Relaxed point defects in Cd2ZnTe2Se (Cmc21)

Each is one defect in a periodic cell, named by the atoms that it adds and removes. Nearby atoms may have rearranged, and its site needn't be the most stable one. Unless it was free, the lattice is the bulk crystal's, which may come from another functional.

Ga in place of one Zn atom (Cd16GaSe8Te16Zn7, charge +1), relaxed in r2SCAN:
48
Lattice="0 -7.6351 7.1929 0 -7.6351 -7.1929 13.3717 0 0" pbc="T T T"
Zn 6.689 -8.709 -3.782
Ga 0.017 -4.946 -3.729
Cd 2.095 -9.027 -3.623
Cd 11.3 -9.015 -3.609
Cd 4.653 -5.109 -3.622
Cd 8.753 -5.115 -3.624
Te 4.606 -10.055 -2.842
Te 8.783 -10.051 -2.845
Te 2.11 -6.255 -2.839
Te 11.298 -6.245 -2.828
Se 6.7 -6.521 -2.651
Se 0.012 -10.352 -2.619
Zn 6.704 -14.172 -0.178
Zn 6.699 -6.538 -0.164
Zn 0.007 -10.318 -0.133
Zn 0.015 -2.73 -0.134
Cd 2.151 -13.944 0.004
Cd 11.269 -13.937 0.014
Cd 4.627 -10.103 -0.017
Cd 8.782 -10.105 -0.017
Cd 2.112 -6.271 0.034
Cd 11.292 -6.27 0.045
Cd 4.624 -2.479 0.012
Cd 8.789 -2.472 0.005
Te 2.116 -9.008 0.743
Te 4.619 -12.82 0.76
Te 8.79 -12.822 0.756
Te 11.286 -9.003 0.758
Te 4.61 -5.197 0.766
Te 8.788 -5.19 0.76
Te 2.105 -1.389 0.751
Te 11.304 -1.383 0.759
Se 6.703 -8.733 0.939
Se 6.703 -1.092 0.934
Se 0.024 -12.56 0.997
Se 0.018 -4.917 0.962
Zn 6.695 -8.705 3.421
Zn 0.007 -4.908 3.453
Cd 2.144 -8.959 3.563
Cd 11.259 -8.964 3.577
Cd 4.602 -5.154 3.6
Cd 8.801 -5.148 3.593
Te 4.614 -10.052 4.373
Te 8.78 -10.054 4.369
Te 2.095 -6.252 4.374
Te 11.3 -6.254 4.381
Se 0.018 -10.377 4.516
Se 6.703 -6.514 4.537

Ga in place of one Zn atom (Cd16GaSe8Te16Zn7, charge -1), relaxed in r2SCAN:
48
Lattice="0 -7.6351 7.1929 0 -7.6351 -7.1929 13.3717 0 0" pbc="T T T"
Zn 6.687 -8.774 -3.72
Cd 2.109 -9.002 -3.569
Cd 11.209 -8.817 -3.541
Cd 4.592 -5.281 -3.474
Cd 8.915 -5.27 -3.519
Te 11.465 -6.141 -2.892
Te 4.601 -10.091 -2.758
Te 8.774 -10.113 -2.807
Te 2.083 -6.332 -2.753
Se 13.312 -10.307 -2.707
Se 6.746 -6.575 -2.612
Zn 13.306 -10.422 -0.244
Zn 13.357 -2.694 -0.157
Zn 6.637 -14.177 -0.107
Cd 11.167 -13.985 -0.061
Cd 2.014 -13.922 -0.052
Zn 6.687 -6.566 -0.132
Cd 11.235 -6.334 -0.128
Cd 8.757 -10.134 0.032
Cd 2.062 -6.282 0.044
Cd 4.564 -2.479 0.003
Cd 8.759 -2.491 -0.001
Cd 4.52 -10.129 0.094
Te 4.535 -12.872 0.838
Te 8.726 -12.849 0.813
Se 13.261 -12.604 0.836
Te 2.007 -8.998 0.797
Te 11.26 -9.033 0.768
Te 4.594 -5.205 0.786
Te 8.766 -5.216 0.778
Te 2.081 -1.364 0.789
Te 11.241 -1.396 0.803
Se 13.308 -4.917 0.935
Se 6.655 -8.764 0.984
Se 6.661 -1.129 0.977
Ga 1.572 -11.73 2.709
Zn 13.303 -4.864 3.395
Zn 6.688 -8.777 3.477
Cd 11.303 -9.045 3.605
Cd 8.767 -5.194 3.602
Cd 4.655 -5.149 3.608
Cd 2.055 -8.85 3.699
Te 11.264 -6.295 4.318
Te 2.094 -6.136 4.328
Te 4.574 -10.1 4.37
Te 8.774 -10.125 4.364
Se 0.018 -10.326 4.587
Se 6.684 -6.57 4.588

Ga in place of one Zn atom (Cd16GaSe8Te16Zn7, charge +1), relaxed in HSE06:
48
Lattice="0 -7.6351 7.1929 0 -7.6351 -7.1929 13.3717 0 0" pbc="T T T"
Zn 6.697 -8.766 -3.782
Ga 0.016 -4.955 -3.731
Cd 2.098 -9.037 -3.615
Cd 11.299 -9.031 -3.608
Cd 4.648 -5.12 -3.613
Cd 8.759 -5.123 -3.618
Te 4.592 -10.074 -2.827
Te 8.807 -10.072 -2.831
Te 2.11 -6.266 -2.839
Te 11.292 -6.264 -2.826
Se 6.703 -6.535 -2.674
Se 0.011 -10.372 -2.643
Zn 6.699 -14.137 -0.196
Zn 0.013 -10.285 -0.159
Zn 6.696 -6.502 -0.185
Zn 0.009 -2.699 -0.158
Cd 2.155 -13.929 0.012
Cd 11.261 -13.925 0.022
Cd 4.621 -10.082 -0.005
Cd 8.787 -10.084 -0.009
Cd 2.116 -6.264 0.04
Cd 4.62 -2.459 0.019
Cd 8.793 -2.455 0.012
Cd 11.288 -6.264 0.051
Te 4.614 -12.797 0.767
Te 8.793 -12.799 0.759
Te 2.125 -8.987 0.751
Te 11.278 -8.991 0.762
Te 4.604 -5.174 0.774
Te 8.796 -5.173 0.764
Te 2.109 -1.372 0.755
Te 11.292 -1.367 0.766
Se 6.704 -8.717 0.936
Se 0.017 -4.911 0.941
Se 6.705 -1.078 0.933
Se 0.022 -12.55 0.997
Zn 6.696 -8.756 3.419
Zn 0.006 -4.956 3.43
Cd 2.153 -8.971 3.567
Cd 11.25 -8.975 3.58
Cd 4.596 -5.165 3.609
Cd 8.808 -5.16 3.601
Te 4.601 -10.071 4.387
Te 8.797 -10.074 4.379
Te 2.102 -6.274 4.379
Te 11.294 -6.276 4.393
Se 0.018 -10.372 4.498
Se 6.703 -6.525 4.515

Ga in place of one Zn atom (Cd16GaSe8Te16Zn7, atomic moments summing to 0.6 μB), relaxed in HSE06:
48
Lattice="0 -7.6351 7.1929 0 -7.6351 -7.1929 13.3717 0 0" pbc="T T T"
Zn 6.676 -8.775 -3.775
Ga 13.346 -4.921 -3.767
Cd 2.107 -9.011 -3.586
Cd 11.223 -9.021 -3.579
Cd 4.576 -5.184 -3.582
Cd 8.747 -5.187 -3.577
Te 4.591 -10.101 -2.806
Te 8.746 -10.114 -2.799
Te 2.128 -6.316 -2.764
Te 11.193 -6.327 -2.754
Se 13.355 -10.353 -2.695
Se 6.662 -6.558 -2.656
Zn 6.68 -14.146 -0.16
Zn 13.366 -10.316 -0.217
Zn 6.677 -6.51 -0.173
Cd 2.114 -13.936 -0.056
Zn 13.364 -2.672 -0.124
Cd 11.243 -13.934 -0.034
Cd 4.583 -10.11 0.019
Cd 8.774 -10.11 0.027
Cd 4.577 -2.478 0.01
Cd 8.77 -2.473 0.009
Cd 2.103 -6.298 0.061
Cd 11.238 -6.312 0.072
Te 4.576 -12.828 0.784
Te 8.777 -12.826 0.787
Se 13.367 -12.57 0.798
Te 2.085 -9.021 0.776
Te 11.269 -9.033 0.795
Te 4.587 -5.186 0.789
Te 8.759 -5.181 0.785
Te 2.102 -1.359 0.788
Te 11.247 -1.363 0.794
Se 6.676 -8.735 0.936
Se 13.356 -4.924 0.93
Se 6.673 -1.106 0.934
Zn 6.676 -8.778 3.418
Zn 13.359 -4.955 3.414
Cd 2.104 -8.984 3.594
Cd 11.238 -8.974 3.615
Cd 4.603 -5.172 3.613
Cd 8.735 -5.181 3.609
Te 2.103 -6.269 4.322
Te 11.238 -6.26 4.343
Te 4.579 -10.101 4.375
Te 8.764 -10.107 4.373
Se 6.669 -6.57 4.548
Se 13.358 -10.25 4.597

Ga in place of one Zn atom (Cd16GaSe8Te16Zn7, charge -1), relaxed in HSE06:
48
Lattice="0 -7.6351 7.1929 0 -7.6351 -7.1929 13.3717 0 0" pbc="T T T"
Zn 6.68 -8.795 -3.746
Cd 2.112 -9.023 -3.559
Cd 11.205 -8.832 -3.519
Cd 4.589 -5.282 -3.473
Cd 8.912 -5.272 -3.511
Te 11.461 -6.15 -2.878
Te 4.595 -10.114 -2.754
Te 8.774 -10.122 -2.802
Se 13.314 -10.334 -2.717
Te 2.089 -6.343 -2.744
Se 6.74 -6.576 -2.628
Zn 13.333 -10.368 -0.248
Zn 13.355 -2.667 -0.172
Zn 6.644 -14.149 -0.136
Zn 6.674 -6.53 -0.147
Cd 11.231 -6.326 -0.117
Cd 11.161 -13.973 -0.045
Cd 2.02 -13.911 -0.042
Cd 8.762 -10.117 0.034
Cd 4.56 -2.467 0.002
Cd 8.765 -2.481 0.001
Cd 4.511 -10.121 0.095
Cd 2.065 -6.278 0.058
Te 4.528 -12.851 0.845
Te 8.728 -12.83 0.822
Se 13.264 -12.581 0.812
Te 2.037 -8.994 0.825
Te 11.255 -9.022 0.776
Te 4.581 -5.181 0.8
Te 8.767 -5.204 0.78
Te 2.09 -1.352 0.795
Te 11.228 -1.383 0.822
Se 13.312 -4.913 0.929
Se 6.648 -8.758 0.957
Se 6.663 -1.121 0.957
Ga 1.582 -11.752 2.698
Zn 6.672 -8.807 3.442
Zn 13.319 -4.928 3.398
Cd 11.294 -9.057 3.613
Cd 4.65 -5.16 3.615
Cd 8.772 -5.199 3.607
Cd 2.064 -8.863 3.706
Te 11.248 -6.313 4.332
Te 2.116 -6.164 4.345
Te 4.552 -10.122 4.367
Te 8.77 -10.133 4.364
Se 0.021 -10.328 4.574
Se 6.685 -6.579 4.559
